Relaxed structures: Sr2ZnO3

Biaxial strain was applied to Sr2ZnO3 in the (100) plane. Positive strain is tensile. Indices refer to the conventional cell of the ordered crystal (Pnma). The atoms and the rest of the lattice relaxed, so that the only stress is the imposed one.

Sr2ZnO3 (Pnma), -1% biaxial strain in the (100) plane, relaxed in r2SCAN:
{"group": "Pnma", "cell": {"a": 7.286, "b": 3.451, "c": 13.778}, "sites": [["O", "4c", 0.023, 0.25, 0.5993], ["O", "4c", 0.1388, 0.75, 0.9287], ["O", "4c", 0.163, 0.25, 0.2332], ["Sr", "4c", 0.0938, 0.25, 0.7827], ["Sr", "4c", 0.218, 0.25, 0.05], ["Zn", "4c", 0.1101, 0.25, 0.3767]]}

Sr2ZnO3 (Pnma), -1% biaxial strain in the (100) plane, relaxed in PBEsol:
{"group": "Pnma", "cell": {"a": 7.246, "b": 3.428, "c": 13.674}, "sites": [["O", "4c", 0.0269, 0.25, 0.5986], ["O", "4c", 0.138, 0.75, 0.9288], ["O", "4c", 0.162, 0.25, 0.233], ["Sr", "4c", 0.095, 0.25, 0.7823], ["Sr", "4c", 0.2164, 0.25, 0.0504], ["Zn", "4c", 0.109, 0.25, 0.3776]]}

Sr2ZnO3 (Pnma), +1% biaxial strain in the (100) plane, relaxed in r2SCAN:
{"group": "Pnma", "cell": {"a": 7.162, "b": 3.52, "c": 14.056}, "sites": [["O", "4c", 0.0168, 0.25, 0.6007], ["O", "4c", 0.1353, 0.75, 0.9293], ["O", "4c", 0.1676, 0.25, 0.2336], ["Sr", "4c", 0.0888, 0.25, 0.7822], ["Sr", "4c", 0.221, 0.25, 0.0472], ["Zn", "4c", 0.114, 0.25, 0.374]]}

Sr2ZnO3 (Pnma), +1% biaxial strain in the (100) plane, relaxed in PBEsol:
{"group": "Pnma", "cell": {"a": 7.122, "b": 3.497, "c": 13.95}, "sites": [["O", "4c", 0.0202, 0.25, 0.6002], ["O", "4c", 0.1344, 0.75, 0.9295], ["O", "4c", 0.1671, 0.25, 0.2332], ["Sr", "4c", 0.0895, 0.25, 0.7818], ["Sr", "4c", 0.2198, 0.25, 0.0475], ["Zn", "4c", 0.1132, 0.25, 0.3746]]}

Sr2ZnO3 (Pnma), +2% biaxial strain in the (100) plane, relaxed in r2SCAN:
{"group": "Pnma", "cell": {"a": 7.104, "b": 3.555, "c": 14.195}, "sites": [["O", "4c", 0.0142, 0.25, 0.6013], ["O", "4c", 0.1337, 0.75, 0.9296], ["O", "4c", 0.1695, 0.25, 0.2342], ["Sr", "4c", 0.0864, 0.25, 0.7819], ["Sr", "4c", 0.2223, 0.25, 0.0456], ["Zn", "4c", 0.1157, 0.25, 0.373]]}

Sr2ZnO3 (Pnma), +2% biaxial strain in the (100) plane, relaxed in PBEsol:
{"group": "Pnma", "cell": {"a": 7.063, "b": 3.532, "c": 14.088}, "sites": [["O", "4c", 0.0174, 0.25, 0.6009], ["O", "4c", 0.1328, 0.75, 0.9299], ["O", "4c", 0.1692, 0.25, 0.2336], ["Sr", "4c", 0.087, 0.25, 0.7814], ["Sr", "4c", 0.2213, 0.25, 0.0459], ["Zn", "4c", 0.1151, 0.25, 0.3735]]}

Sr2ZnO3 (Pnma), +2% biaxial strain in the (100) plane, other dimensions held, relaxed in r2SCAN:
{"group": "Pnma", "cell": {"a": 7.223, "b": 3.555, "c": 14.195}, "sites": [["O", "4c", 0.0154, 0.25, 0.6016], ["O", "4c", 0.1368, 0.75, 0.9297], ["O", "4c", 0.1666, 0.25, 0.2341], ["Sr", "4c", 0.0892, 0.25, 0.7811], ["Sr", "4c", 0.2213, 0.25, 0.0463], ["Zn", "4c", 0.1149, 0.25, 0.3735]]}

Sr2ZnO3 (Pnma), +2% biaxial strain in the (100) plane, other dimensions held, relaxed in PBEsol:
{"group": "Pnma", "cell": {"a": 7.183, "b": 3.532, "c": 14.088}, "sites": [["O", "4c", 0.0191, 0.25, 0.6012], ["O", "4c", 0.136, 0.75, 0.93], ["O", "4c", 0.1659, 0.25, 0.2337], ["Sr", "4c", 0.09, 0.25, 0.7808], ["Sr", "4c", 0.22, 0.25, 0.0467], ["Zn", "4c", 0.1141, 0.25, 0.3741]]}
